Relaxed structures from a DFT study of Ru on W's site at the 1/2⟨111⟩ 71° mixed dislocation in W (Im-3m)

They can include metastable forms and reference structures, such as a clean host or a free molecule. Learned potentials proposed many of the starting structures, and made any amorphous part.

The defect in the dipole's cell (RuW608), relaxed in PBEsol with the first 420 atoms held:
609
Lattice="37.532 0 -0.4553 1.2473 31.2353 0.4388 0 0 8.1959" pbc="T T T"
W 36.922 8.81 -0.157
W 33.022 10.916 -0.154
W 36.726 13.341 -0.213
W 33.29 2.059 -0.055
W 29.279 4.149 -0.1
W 21.42 4.219 -0.142
W 37.208 4.397 -0.07
W 25.363 6.362 -0.116
W 33.159 6.452 -0.11
W 17.566 6.561 -0.118
W 29.231 8.595 -0.12
W 21.526 8.669 -0.101
W 25.385 10.83 -0.106
W 17.797 11.057 -0.054
W 29.192 13.066 -0.135
W 21.614 13.177 -0.065
W 37.399 0.061 0.01
W 13.908 8.953 -0.039
W 6.756 9.249 0.12
W 10.371 11.446 0.058
W 6.653 13.708 0.131
W 2.994 11.273 0.212
W 3.523 6.744 0.343
W 3.838 2.419 0.469
W 7.911 0.322 0.568
W 7.907 4.784 0.565
W 15.943 0.062 0.672
W 11.978 2.424 0.666
W 35.546 11.012 0.735
W 35.432 15.554 0.689
W 24.043 4.155 0.781
W 31.907 4.207 0.823
W 16.131 4.413 0.751
W 27.957 6.356 0.797
W 20.171 6.474 0.792
W 35.771 6.537 0.798
W 12.288 6.76 0.789
W 24.091 8.611 0.802
W 31.803 8.641 0.783
W 16.423 8.842 0.838
W 27.934 10.818 0.79
W 20.313 10.959 0.836
W 24.13 13.098 0.822
W 31.718 13.124 0.751
W 35.968 2.169 0.872
W 12.826 11.303 0.92
W 16.62 13.393 0.892
W 16.709 17.959 0.935
W 9.076 9.259 1.008
W 9.16 13.718 0.997
W 12.926 15.843 0.955
W 9.161 18.182 1.005
W 5.337 20.39 1.029
W 12.977 20.359 0.983
W 1.452 22.523 1.033
W 9.16 22.655 1.008
W 13.052 24.835 1.013
W 5.264 24.85 1.003
W 1.271 26.945 0.972
W 9.16 27.111 1.008
W 5.193 29.272 0.968
W 13.122 29.267 1.047
W 5.451 11.428 1.072
W 1.678 13.475 1.123
W 5.385 15.907 1.051
W 1.591 18.018 1.079
W 1.912 8.925 1.174
W 2.36 4.516 1.311
W 6.277 6.861 1.318
W 2.561 0.18 1.399
W 6.558 2.53 1.437
W 37.383 29.07 1.386
W 10.575 0.283 1.526
W 37.806 20.226 1.523
W 37.581 24.701 1.46
W 14.682 2.297 1.61
W 10.719 4.663 1.593
W 34.229 13.221 1.635
W 37.92 15.684 1.569
W 26.66 4.128 1.707
W 18.784 4.309 1.671
W 34.549 4.293 1.742
W 22.768 6.404 1.702
W 30.556 6.389 1.712
W 14.949 6.658 1.708
W 26.66 8.584 1.707
W 18.968 8.748 1.732
W 34.368 8.715 1.682
W 30.483 10.849 1.685
W 22.843 10.88 1.731
W 26.659 13.057 1.709
W 11.452 9.096 1.848
W 15.3 11.17 1.795
W 19.111 13.28 1.779
W 15.421 15.735 1.838
W 7.911 11.514 1.931
W 11.654 13.638 1.864
W 7.902 15.95 1.929
W 11.69 18.141 1.892
W 15.507 20.279 1.878
W 7.886 20.421 1.924
W 4.017 22.598 1.932
W 11.729 22.629 1.912
W 7.863 24.883 1.917
W 3.912 27.032 1.891
W 11.777 27.084 1.933
W 7.839 29.327 1.903
W 4.376 9.074 2.019
W 4.16 13.613 1.998
W 4.102 18.114 1.963
W 15.78 29.173 1.978
W 0.517 11.131 2.072
W 0.861 6.637 2.158
W 35.952 31.177 2.249
W 5.245 0.282 2.342
W 1.129 2.289 2.257
W 5.096 4.655 2.27
W 9.261 2.533 2.429
W 13.256 0.18 2.469
W 17.369 2.176 2.541
W 9.531 6.867 2.54
W 36.726 13.341 2.519
W 32.94 15.429 2.542
W 36.627 17.897 2.471
W 29.279 4.149 2.632
W 21.42 4.219 2.59
W 13.451 4.529 2.555
W 25.363 6.362 2.616
W 33.159 6.452 2.622
W 17.566 6.561 2.614
W 29.231 8.595 2.612
W 21.526 8.669 2.631
W 36.922 8.81 2.575
W 25.385 10.83 2.626
W 33.022 10.916 2.578
W 29.192 13.066 2.597
W 37.399 0.061 2.742
W 33.29 2.059 2.677
W 37.208 4.397 2.662
W 13.908 8.953 2.693
W 17.797 11.057 2.678
W 21.614 13.177 2.667
W 14.137 13.515 2.74
W 17.91 15.619 2.723
W 10.371 11.446 2.79
W 10.42 15.925 2.807
W 14.206 18.062 2.78
W 6.628 18.173 2.849
W 10.435 20.409 2.82
W 6.588 22.644 2.835
W 14.294 22.57 2.815
W 2.66 24.786 2.824
W 10.456 24.877 2.831
W 6.541 27.09 2.815
W 2.529 29.18 2.769
W 10.478 29.326 2.844
W 6.756 9.249 2.852
W 2.994 11.273 2.944
W 6.653 13.708 2.863
W 2.88 15.809 2.904
W 2.798 20.323 2.869
W 14.401 27.02 2.856
W 3.523 6.744 3.075
W 3.838 2.419 3.201
W 7.911 0.322 3.3
W 7.907 4.784 3.297
W 15.943 0.062 3.404
W 11.978 2.424 3.398
W 35.432 15.554 3.421
W 24.043 4.155 3.513
W 16.131 4.413 3.483
W 27.957 6.356 3.529
W 20.171 6.474 3.524
W 35.771 6.537 3.53
W 12.288 6.76 3.521
W 24.091 8.611 3.534
W 31.803 8.641 3.515
W 27.934 10.818 3.522
W 35.546 11.012 3.467
W 31.718 13.124 3.483
W 35.968 2.169 3.604
W 31.907 4.207 3.555
W 16.423 8.842 3.57
W 20.313 10.959 3.568
W 24.13 13.098 3.554
W 16.62 13.393 3.624
W 9.076 9.259 3.741
W 12.826 11.303 3.652
W 9.16 13.718 3.729
W 12.926 15.843 3.687
W 16.709 17.959 3.667
W 9.161 18.182 3.737
W 12.977 20.359 3.715
W 9.16 22.655 3.74
W 13.052 24.835 3.745
W 5.264 24.85 3.735
W 1.271 26.945 3.704
W 9.16 27.111 3.74
W 5.193 29.272 3.7
W 5.451 11.428 3.804
W 5.385 15.907 3.783
W 1.591 18.018 3.811
W 5.337 20.39 3.761
W 1.452 22.523 3.765
W 13.122 29.267 3.779
W 1.912 8.925 3.906
W 1.678 13.475 3.855
W 2.36 4.516 4.043
W 6.277 6.861 4.05
W 2.561 0.18 4.131
W 37.383 29.07 4.118
W 6.558 2.53 4.169
W 37.581 24.701 4.192
W 10.576 0.283 4.258
W 14.682 2.297 4.342
W 10.719 4.663 4.325
W 37.92 15.684 4.301
W 37.806 20.226 4.255
W 26.66 4.128 4.439
W 18.784 4.309 4.403
W 22.768 6.404 4.434
W 30.556 6.389 4.444
W 14.949 6.658 4.44
W 26.66 8.584 4.439
W 34.368 8.715 4.414
W 30.483 10.849 4.417
W 26.659 13.057 4.441
W 34.229 13.221 4.367
W 34.549 4.293 4.474
W 18.968 8.748 4.464
W 22.843 10.88 4.463
W 15.3 11.17 4.526
W 19.111 13.28 4.511
W 11.452 9.096 4.58
W 11.655 13.638 4.596
W 15.421 15.735 4.57
W 11.69 18.141 4.624
W 15.507 20.279 4.61
W 11.729 22.629 4.644
W 7.863 24.883 4.649
W 3.912 27.032 4.623
W 7.839 29.327 4.635
W 7.911 11.514 4.663
W 4.16 13.613 4.73
W 7.902 15.95 4.661
W 4.102 18.114 4.695
W 7.886 20.421 4.656
W 4.017 22.598 4.664
W 11.777 27.084 4.665
W 15.78 29.173 4.71
W 4.376 9.074 4.751
W 0.517 11.131 4.804
W 0.861 6.637 4.89
W 1.129 2.289 4.989
W 5.096 4.655 5.002
W 35.952 31.177 4.981
W 5.245 0.282 5.074
W 13.256 0.18 5.201
W 9.261 2.533 5.161
W 36.627 17.897 5.203
W 17.369 2.176 5.273
W 21.42 4.219 5.322
W 13.451 4.529 5.287
W 25.363 6.362 5.348
W 17.566 6.561 5.346
W 9.53 6.866 5.272
W 29.231 8.595 5.344
W 36.922 8.81 5.307
W 33.022 10.916 5.31
W 29.192 13.066 5.329
W 36.726 13.341 5.251
W 32.94 15.429 5.274
W 33.29 2.059 5.409
W 29.279 4.149 5.364
W 37.207 4.397 5.394
W 33.159 6.452 5.354
W 21.526 8.669 5.363
W 13.908 8.953 5.425
W 25.385 10.83 5.358
W 17.797 11.057 5.41
W 21.614 13.177 5.399
W 37.399 0.061 5.474
W 10.371 11.446 5.522
W 14.137 13.515 5.472
W 17.91 15.619 5.455
W 10.42 15.925 5.539
W 14.206 18.062 5.511
W 14.294 22.57 5.547
W 6.541 27.09 5.547
W 2.529 29.18 5.501
W 6.756 9.249 5.584
W 6.653 13.708 5.595
W 2.88 15.809 5.636
W 6.628 18.173 5.581
W 2.798 20.323 5.601
W 10.435 20.409 5.552
W 6.588 22.644 5.567
W 2.66 24.786 5.556
W 10.456 24.877 5.563
W 14.401 27.02 5.588
W 10.478 29.326 5.576
W 2.994 11.273 5.676
W 3.523 6.744 5.807
W 3.838 2.419 5.933
W 7.911 0.322 6.032
W 7.907 4.784 6.029
W 15.943 0.062 6.136
W 11.978 2.424 6.13
W 24.043 4.155 6.245
W 16.131 4.413 6.215
W 31.803 8.641 6.246
W 35.546 11.012 6.199
W 31.718 13.124 6.215
W 35.432 15.554 6.153
W 35.968 2.169 6.336
W 31.907 4.207 6.287
W 27.957 6.356 6.261
W 20.171 6.474 6.256
W 35.771 6.537 6.262
W 12.288 6.76 6.253
W 24.091 8.611 6.266
W 16.423 8.842 6.302
W 27.934 10.818 6.254
W 20.313 10.959 6.3
W 24.13 13.098 6.286
W 12.826 11.303 6.384
W 16.62 13.393 6.356
W 12.926 15.843 6.419
W 16.709 17.959 6.399
W 12.977 20.359 6.447
W 1.271 26.945 6.436
W 5.193 29.272 6.432
W 9.076 9.26 6.472
W 5.451 11.428 6.536
W 9.16 13.718 6.46
W 5.385 15.907 6.515
W 1.591 18.018 6.543
W 9.161 18.182 6.469
W 5.337 20.39 6.493
W 1.452 22.523 6.497
W 9.16 22.655 6.472
W 13.052 24.835 6.477
W 5.264 24.85 6.467
W 9.16 27.111 6.472
W 13.122 29.267 6.511
W 1.912 8.925 6.638
W 1.678 13.475 6.587
W 2.36 4.516 6.775
W 6.277 6.861 6.782
W 2.561 0.18 6.863
W 6.558 2.53 6.901
W 37.581 24.701 6.924
W 37.383 29.07 6.85
W 10.575 0.283 6.99
W 37.92 15.684 7.033
W 37.806 20.226 6.987
W 14.682 2.297 7.074
W 18.784 4.309 7.135
W 10.719 4.663 7.057
W 34.368 8.715 7.146
W 30.483 10.849 7.149
W 34.229 13.221 7.099
W 26.66 4.128 7.171
W 34.549 4.293 7.206
W 22.768 6.404 7.166
W 30.556 6.389 7.176
W 14.949 6.658 7.172
W 26.66 8.584 7.171
W 18.968 8.748 7.196
W 22.843 10.88 7.195
W 26.659 13.057 7.173
W 19.111 13.28 7.243
W 11.452 9.096 7.312
W 15.3 11.17 7.259
W 11.654 13.638 7.328
W 15.421 15.735 7.302
W 15.507 20.279 7.342
W 7.911 11.514 7.395
W 7.902 15.95 7.393
W 4.102 18.114 7.427
W 11.69 18.141 7.356
W 7.886 20.421 7.388
W 4.017 22.598 7.396
W 11.729 22.629 7.376
W 7.863 24.883 7.381
W 3.912 27.032 7.355
W 11.777 27.084 7.397
W 15.78 29.173 7.442
W 7.839 29.327 7.367
W 4.376 9.074 7.483
W 0.517 11.131 7.536
W 4.16 13.613 7.462
W 0.861 6.637 7.622
W 1.129 2.289 7.721
W 5.096 4.655 7.734
W 35.952 31.177 7.713
W 5.245 0.282 7.806
W 13.256 0.18 7.933
W 9.261 2.532 7.893
W 36.627 17.897 7.935
W 17.369 2.176 8.005
W 13.451 4.529 8.019
W 9.531 6.866 8.004
W 32.94 15.429 8.006
W 14.137 13.515 8.204
W 17.91 15.619 8.187
W 14.206 18.062 8.244
W 2.529 29.18 8.234
W 10.42 15.925 8.271
W 6.628 18.173 8.313
W 2.798 20.323 8.333
W 10.435 20.409 8.284
W 6.588 22.644 8.299
W 14.294 22.57 8.279
W 2.66 24.786 8.288
W 10.456 24.877 8.295
W 14.401 27.02 8.32
W 6.541 27.09 8.279
W 10.478 29.326 8.308
W 2.88 15.809 8.368
W 25.341 1.912 -0.127
W 22.387 26.694 0.167
W 22.568 31.053 0.249
Ru 26.557 24.448 0.253
W 26.568 28.691 0.297
W 30.731 26.587 0.449
W 30.578 30.961 0.376
W 34.693 28.951 0.458
W 35.301 20.108 0.641
W 34.962 24.601 0.556
W 20.043 2.062 0.738
W 31.658 17.63 0.714
W 31.43 22.17 0.686
W 27.979 1.912 0.813
W 27.918 15.292 0.783
W 24.167 17.601 0.844
W 27.895 19.75 0.776
W 24.352 22.137 0.843
W 20.4 15.502 0.875
W 20.517 20.064 0.916
W 16.852 22.491 0.981
W 20.881 24.576 1.008
W 17.039 26.93 1.044
W 25.117 26.552 1.142
W 21.147 28.933 1.109
W 25.248 30.95 1.195
W 29.269 28.711 1.282
W 33.26 31.06 1.316
W 29.567 24.37 1.412
W 33.463 26.724 1.404
W 33.903 22.314 1.536
W 34.14 17.765 1.59
W 30.361 19.817 1.637
W 22.699 1.968 1.67
W 30.628 1.969 1.748
W 30.435 15.334 1.661
W 26.66 17.529 1.71
W 26.736 22.037 1.69
W 22.895 15.395 1.757
W 19.199 17.844 1.82
W 22.991 19.932 1.787
W 19.396 22.395 1.873
W 23.544 24.469 1.93
W 15.651 24.766 1.923
W 19.695 26.823 1.966
W 19.881 31.173 2.045
W 23.849 28.807 2.058
W 27.935 26.461 2.166
W 31.985 28.823 2.248
W 27.911 30.915 2.151
W 36.146 26.841 2.33
W 36.429 22.427 2.415
W 32.308 24.495 2.373
W 32.82 19.969 2.498
W 25.342 1.911 2.605
W 25.401 15.316 2.636
W 29.163 17.538 2.578
W 25.445 19.802 2.644
W 29.05 21.995 2.589
W 21.682 17.719 2.701
W 21.907 22.279 2.746
W 18.021 20.181 2.766
W 18.257 24.678 2.831
W 26.277 24.391 2.938
W 22.379 26.698 2.903
W 18.455 29.061 2.907
W 26.569 28.701 3.028
W 22.571 31.049 2.981
W 30.577 30.96 3.107
W 30.732 26.585 3.18
W 34.694 28.951 3.189
W 34.961 24.601 3.288
W 31.658 17.629 3.446
W 35.301 20.108 3.373
W 31.434 22.17 3.42
W 27.98 1.911 3.545
W 20.042 2.063 3.47
W 27.918 15.293 3.515
W 27.901 19.736 3.506
W 20.399 15.502 3.607
W 24.166 17.602 3.576
W 20.517 20.065 3.647
W 24.363 22.14 3.578
W 16.852 22.491 3.713
W 20.877 24.577 3.738
W 17.04 26.93 3.776
W 21.147 28.934 3.844
W 25.109 26.568 3.871
W 25.247 30.952 3.927
W 29.268 28.709 4.014
W 33.26 31.06 4.049
W 29.562 24.377 4.14
W 33.465 26.724 4.137
W 34.14 17.765 4.321
W 33.905 22.313 4.268
W 22.7 1.967 4.401
W 30.434 15.335 4.393
W 26.661 17.526 4.443
W 30.363 19.817 4.369
W 26.73 21.982 4.427
W 30.627 1.969 4.479
W 22.895 15.395 4.488
W 22.988 19.925 4.515
W 19.199 17.844 4.552
W 19.391 22.395 4.604
W 23.535 24.47 4.672
W 15.651 24.766 4.655
W 19.694 26.822 4.697
W 23.855 28.8 4.796
W 19.882 31.172 4.776
W 27.923 26.45 4.895
W 27.911 30.915 4.883
W 31.987 28.823 4.978
W 36.429 22.428 5.147
W 32.303 24.495 5.106
W 36.146 26.841 5.062
W 32.821 19.968 5.231
W 25.342 1.911 5.337
W 29.163 17.539 5.311
W 29.049 21.998 5.323
W 25.401 15.315 5.369
W 21.682 17.718 5.434
W 25.448 19.795 5.38
W 18.021 20.181 5.498
W 21.899 22.277 5.475
W 26.307 24.359 5.646
W 18.255 24.677 5.564
W 22.386 26.694 5.639
W 18.455 29.06 5.639
W 22.569 31.052 5.714
W 26.566 28.702 5.759
W 30.577 30.958 5.839
W 30.736 26.587 5.911
W 34.693 28.951 5.922
W 34.961 24.601 6.02
W 35.301 20.108 6.105
W 20.042 2.063 6.202
W 27.919 15.293 6.247
W 31.658 17.63 6.178
W 27.901 19.74 6.245
W 31.437 22.17 6.152
W 27.981 1.912 6.276
W 20.399 15.502 6.338
W 24.166 17.6 6.308
W 24.339 22.107 6.297
W 20.515 20.063 6.379
W 16.851 22.491 6.445
W 20.876 24.576 6.472
W 17.039 26.93 6.508
W 25.143 26.543 6.627
W 21.147 28.934 6.574
W 29.272 28.718 6.744
W 25.248 30.95 6.66
W 33.26 31.061 6.78
W 29.553 24.379 6.872
W 33.465 26.723 6.869
W 33.904 22.314 7.002
W 22.7 1.968 7.134
W 30.434 15.335 7.125
W 34.14 17.764 7.054
W 30.361 19.819 7.101
W 30.626 1.967 7.211
W 22.895 15.394 7.221
W 26.66 17.529 7.178
W 22.986 19.921 7.25
W 26.693 22.053 7.171
W 19.199 17.843 7.285
W 19.394 22.394 7.338
W 23.568 24.455 7.397
W 15.651 24.766 7.387
W 19.698 26.822 7.43
W 23.854 28.801 7.525
W 19.881 31.173 7.509
W 27.955 26.472 7.619
W 27.909 30.916 7.616
W 31.987 28.823 7.712
W 32.3 24.495 7.836
W 36.146 26.842 7.794
W 36.429 22.428 7.879
W 29.164 17.538 8.043
W 32.82 19.969 7.963
W 29.042 21.997 8.046
W 25.402 15.316 8.1
W 25.447 19.809 8.109
W 21.682 17.719 8.168
W 18.022 20.181 8.231
W 21.904 22.276 8.207
W 18.256 24.678 8.295
W 18.456 29.06 8.371
